Relaxed structures: Fm-3m YP(100) on Fd-3m LaPt2(111)

5 cells of YP(100) on 3 of LaPt2(111), with [001] along [10-1]; the film is strained by +1.1% and −2.7% in the plane and +0.4% along its normal. The learned potential PET-MAD placed the film on the substrate, for up to three pairs of terminations. DFT then relaxed up to 6 Å on each side of the interface, with the rest of the substrate held and the rest of the film rigid, and the same atoms of each slab alone.

The interface (18 La, 25 P, 36 Pt and 25 Y atoms), relaxed in r2SCAN+rVV10:
104
Lattice="5.516 0 0 -2.758 14.3309 0 0 0 40.32" pbc="T T F"
La -0.005 3.196 6.962
La 2.753 7.973 6.962
La -0.005 12.75 6.962
Pt 1.378 0.788 8.467
Pt 4.158 0.794 8.475
Pt 2.763 3.201 8.473
Pt 1.4 5.571 8.475
Pt 4.136 5.565 8.467
Pt 0.005 7.978 8.473
Pt -1.358 10.348 8.475
Pt 1.378 10.342 8.467
Pt 2.763 12.755 8.473
La 0.001 3.188 10.238
La 2.759 7.965 10.238
La 0.001 12.742 10.238
Pt 2.758 1.591 10.732
Pt 0 6.368 10.732
Pt 2.758 11.145 10.732
La 5.513 0.003 11.294
La 2.755 4.78 11.294
La -0.003 9.557 11.294
Pt 2.758 0 12.98
Pt 1.379 2.389 12.98
Pt 4.137 2.389 12.98
Pt 0 4.777 12.98
Pt -1.379 7.165 12.98
Pt 1.379 7.165 12.98
Pt 2.758 9.554 12.98
Pt -1.379 11.942 12.98
Pt 1.379 11.942 12.98
La 2.787 4.765 14.679
La 0.008 9.547 14.684
La 2.738 14.329 14.659
Pt 0.056 3.192 15.221
Pt 2.817 7.959 15.22
Pt -0.083 12.688 15.225
La 2.744 1.59 15.827
La 0.032 6.368 15.771
La 2.74 11.155 15.795
Pt 1.338 13.561 17.338
Pt -0.065 1.615 17.429
Pt 4.08 3.975 17.381
Pt 2.757 6.388 17.429
Pt 1.448 8.826 17.39
Pt 1.327 4.043 17.504
Pt -1.312 8.744 17.469
Pt 0.022 11.172 17.522
Pt -1.426 13.567 17.489
La -0.022 6.457 19.162
La 3.067 11.241 19.177
La 2.294 1.715 19.256
Pt 5.157 0.06 19.662
Pt 2.794 4.849 19.712
Pt 0.247 9.511 19.727
P 1.109 14.137 21.64
P 4.014 5.502 21.688
P 1.077 8.345 21.686
P 1.292 2.611 21.98
Y 3.839 8.412 21.995
P -1.76 11.249 22.006
Y 4.075 2.666 22.077
Y 1.269 5.422 22.137
Y 0.986 11.239 22.069
Y -1.633 14.077 22.101
P 3.877 8.356 24.749
Y 1.202 2.624 24.833
P 3.962 2.64 24.794
P 1.169 5.517 24.821
Y 3.925 5.509 24.83
Y 1.116 8.381 24.795
Y -1.656 11.23 24.844
P 1.101 11.238 24.802
P -1.593 14.095 24.823
Y 1.168 14.104 24.831
P 1.151 2.636 27.639
Y 3.909 2.636 27.639
Y 1.151 5.502 27.639
P 3.909 5.502 27.639
Y -1.607 8.368 27.639
P 1.151 8.368 27.639
P -1.607 11.234 27.639
Y 1.151 11.234 27.639
Y -1.607 14.101 27.639
P 1.151 14.101 27.639
Y 1.151 2.637 30.487
P 3.908 2.638 30.461
P 1.15 5.504 30.461
Y 3.909 5.503 30.487
P -1.608 8.371 30.461
Y 1.151 8.37 30.487
Y -1.607 11.236 30.487
P 1.15 11.237 30.461
P -1.608 14.103 30.461
Y 1.151 14.102 30.487
Y 3.91 2.637 33.22
Y 1.153 5.503 33.22
Y -1.605 8.37 33.22
Y 1.153 11.236 33.22
Y -1.605 14.102 33.22
P 1.153 2.638 33.343
P 3.911 5.505 33.343
P 1.153 8.371 33.343
P -1.605 11.237 33.343
P 1.153 14.103 33.343

The strained slab of Fm-3m YP(100) alone (25 P and 25 Y atoms), relaxed in r2SCAN+rVV10:
50
Lattice="5.516 0 0 -2.758 14.3309 0 0 0 25.6" pbc="T T F"
P 1.151 2.639 7.095
P 3.909 5.505 7.096
P 1.15 8.371 7.096
P -1.608 11.238 7.095
P 1.15 14.104 7.096
Y 3.908 2.637 7.219
Y 1.15 5.503 7.219
Y -1.608 8.369 7.219
Y 1.15 11.236 7.219
Y -1.609 14.102 7.219
Y 1.148 2.638 9.951
P 3.905 2.639 9.977
P 1.148 5.503 9.977
Y 3.906 5.503 9.951
P -1.611 8.371 9.977
Y 1.148 8.368 9.951
Y -1.611 11.236 9.95
P 1.147 11.237 9.977
P -1.611 14.104 9.977
Y 1.148 14.101 9.951
P 1.149 2.637 12.802
Y 3.907 2.637 12.802
Y 1.149 5.503 12.802
P 3.907 5.503 12.802
Y -1.609 8.37 12.802
P 1.149 8.37 12.802
P -1.609 11.236 12.802
Y 1.149 11.236 12.802
Y -1.609 14.102 12.802
P 1.149 14.102 12.802
Y 1.149 2.639 15.65
P 3.906 2.64 15.624
P 1.148 5.506 15.624
Y 3.907 5.505 15.65
P -1.61 8.372 15.624
Y 1.149 8.371 15.65
Y -1.609 11.237 15.65
P 1.148 11.238 15.624
P -1.61 14.104 15.624
Y 1.149 14.103 15.65
Y 3.909 2.639 18.382
Y 1.151 5.505 18.382
Y -1.607 8.371 18.382
Y 1.151 11.237 18.382
Y -1.608 14.104 18.382
P 1.151 2.64 18.505
P 3.909 5.506 18.505
P 1.151 8.372 18.505
P -1.607 11.239 18.505
P 1.151 14.105 18.505

The interface (18 La, 25 P, 36 Pt and 25 Y atoms), relaxed in r2SCAN+rVV10:
104
Lattice="5.516 0 0 -2.758 14.3309 0 0 0 40.32" pbc="T T F"
Pt 1.356 0.787 7.38
Pt 4.162 0.788 7.378
Pt 2.757 3.219 7.384
Pt 1.404 5.565 7.378
Pt 4.114 5.564 7.38
Pt -0.001 7.996 7.384
Pt -1.354 10.342 7.378
Pt 1.356 10.341 7.38
Pt 2.757 12.773 7.384
La -0.003 3.188 8.427
La 2.755 7.965 8.427
La -0.003 12.742 8.427
Pt 2.757 1.59 9.56
Pt -0.001 6.367 9.56
Pt 2.757 11.143 9.56
La 5.512 0.001 10.042
La 2.754 4.778 10.042
La -0.004 9.555 10.042
Pt 2.758 0 11.754
Pt 1.379 2.389 11.754
Pt 4.137 2.389 11.754
Pt 0 4.777 11.754
Pt -1.379 7.165 11.754
Pt 1.379 7.165 11.754
Pt 2.758 9.554 11.754
Pt -1.379 11.942 11.754
Pt 1.379 11.942 11.754
La 0 0 13.443
La 2.758 4.777 13.443
La 0 9.554 13.443
Pt -0.019 3.171 13.95
Pt 2.734 8.002 13.984
Pt 0.038 12.742 14.028
La 2.752 1.565 14.507
La 0.001 6.399 14.455
La 2.776 11.172 14.594
Pt 1.34 3.994 16.133
Pt -0.026 1.581 16.191
Pt 4.096 3.977 16.164
Pt 2.787 6.363 16.183
Pt -1.356 8.772 16.241
Pt 1.403 8.766 16.309
Pt 0.026 11.136 16.316
Pt 1.461 13.508 16.344
Pt -1.33 13.55 16.305
La -0.024 6.366 17.729
La 2.647 1.661 17.869
La 2.93 11.028 18.059
Pt 2.566 4.684 18.474
Pt 0.045 0.149 18.666
Pt 0.118 9.455 18.672
La -0.222 3.284 18.855
La 2.712 7.744 18.903
La 0.255 12.826 18.895
P 1.553 0.883 20.681
P -1.25 9.749 20.727
Y 4.353 0.94 21.534
Y 1.924 4.025 21.475
P 4.651 3.819 21.626
P 1.739 6.834 21.564
Y 1.487 9.678 21.555
P 1.441 12.454 21.59
Y -0.979 6.669 21.658
Y -1.347 12.494 21.733
P 4.393 1.004 24.313
P 1.72 3.861 24.333
P 1.622 9.627 24.33
Y 4.468 3.865 24.408
P -1.072 6.775 24.369
Y 1.688 6.753 24.401
P -1.181 12.489 24.402
Y 1.576 12.48 24.421
Y 1.636 1.042 24.473
Y -1.136 9.614 24.481
P 1.647 1.019 27.222
Y 4.405 1.019 27.222
Y 1.647 3.885 27.222
P 4.405 3.885 27.222
Y -1.111 6.751 27.222
P 1.647 6.751 27.222
P -1.111 9.617 27.222
Y 1.647 9.617 27.222
Y -1.111 12.484 27.222
P 1.647 12.484 27.222
P 4.404 1.021 30.045
P 1.646 3.888 30.045
P -1.112 6.754 30.045
P 1.646 9.62 30.045
P -1.112 12.486 30.045
Y 1.647 1.02 30.071
Y 4.405 3.886 30.071
Y 1.647 6.753 30.071
Y -1.111 9.619 30.071
Y 1.647 12.485 30.071
Y 4.406 1.02 32.803
Y 1.648 3.887 32.803
Y -1.11 6.753 32.803
Y 1.648 9.619 32.803
Y -1.11 12.485 32.803
P 1.649 1.022 32.926
P 4.407 3.888 32.926
P 1.649 6.754 32.926
P -1.109 9.62 32.926
P 1.649 12.486 32.926

The interface (18 La, 25 P, 36 Pt and 25 Y atoms), relaxed in r2SCAN+rVV10:
104
Lattice="5.516 0 0 -2.758 14.3309 0 0 0 40.32" pbc="T T F"
Pt 0.014 0.025 6.694
Pt 2.772 4.802 6.694
Pt 0.014 9.579 6.694
La -0.004 3.19 6.987
La 2.754 7.967 6.987
La -0.004 12.744 6.987
Pt 1.386 0.787 8.911
Pt 4.141 0.802 8.906
Pt 2.751 3.185 8.9
Pt 1.383 5.579 8.906
Pt 4.144 5.564 8.911
Pt -0.007 7.962 8.9
Pt 1.386 10.341 8.911
Pt -1.375 10.356 8.906
Pt 2.751 12.739 8.9
La -0.001 3.184 10.516
La 2.757 7.961 10.516
La -0.002 12.738 10.516
Pt 2.757 1.59 11.129
Pt -0.001 6.367 11.129
Pt 2.757 11.144 11.129
La 5.512 -0.001 11.68
La 2.754 4.776 11.68
La -0.004 9.553 11.68
Pt 2.758 0 13.358
Pt 1.379 2.389 13.358
Pt 4.137 2.389 13.358
Pt 0 4.777 13.358
Pt -1.379 7.165 13.358
Pt 1.379 7.165 13.358
Pt 2.758 9.554 13.358
Pt -1.379 11.942 13.358
Pt 1.379 11.942 13.358
La 2.769 4.77 15.043
La -0.009 9.545 15.046
La 2.759 14.321 15.05
Pt 0.038 3.178 15.604
Pt 2.735 7.958 15.602
Pt -0.007 12.742 15.611
La 2.777 1.597 16.13
La -0.004 6.365 16.133
La 2.746 11.132 16.13
Pt -0.013 1.562 17.814
Pt 1.419 3.95 17.848
Pt 4.151 4.011 17.791
Pt 2.784 6.348 17.816
Pt -1.269 8.723 17.771
Pt 0.015 11.125 17.825
Pt -1.532 13.432 17.816
Pt 1.46 8.803 17.871
Pt 1.254 13.633 17.862
La 2.521 1.552 19.41
La 0.366 6.369 19.395
La 2.616 11.148 19.424
P 4.166 3.498 21.993
P -1.377 9.262 22.012
P 1.596 0.666 22.139
P 1.585 12.091 22.124
P 1.313 6.38 22.193
Y 4.368 0.625 22.363
Y 1.403 3.544 22.364
Y 4.054 6.378 22.407
Y 1.381 9.219 22.358
Y -1.16 12.133 22.39
P 4.269 0.646 25.06
Y 1.511 0.655 25.102
P 1.444 3.518 25.061
Y 4.201 3.507 25.089
Y 1.404 6.382 25.119
P 4.161 6.381 25.08
P 1.434 9.243 25.06
Y -1.324 9.251 25.089
P -1.25 12.116 25.072
Y 1.507 12.107 25.101
P 1.46 0.648 27.909
Y 4.218 0.648 27.909
Y 1.46 3.514 27.909
P 4.218 3.514 27.909
P 1.46 6.38 27.909
Y 4.218 6.38 27.909
P -1.298 9.246 27.909
Y 1.46 9.246 27.909
Y -1.298 12.113 27.909
P 1.46 12.113 27.909
P 4.217 0.65 30.732
P 1.459 3.517 30.732
P 4.217 6.383 30.732
P 1.459 9.249 30.732
P -1.299 12.115 30.732
Y 1.46 0.649 30.758
Y 4.218 3.515 30.758
Y 1.46 6.382 30.758
Y -1.298 9.248 30.758
Y 1.46 12.114 30.758
Y 4.219 0.649 33.49
Y 1.461 3.515 33.49
Y 4.219 6.382 33.49
Y 1.461 9.248 33.49
Y -1.297 12.114 33.49
P 1.462 0.65 33.613
P 4.22 3.517 33.613
P 1.462 6.383 33.613
P -1.296 9.249 33.613
P 1.462 12.115 33.613
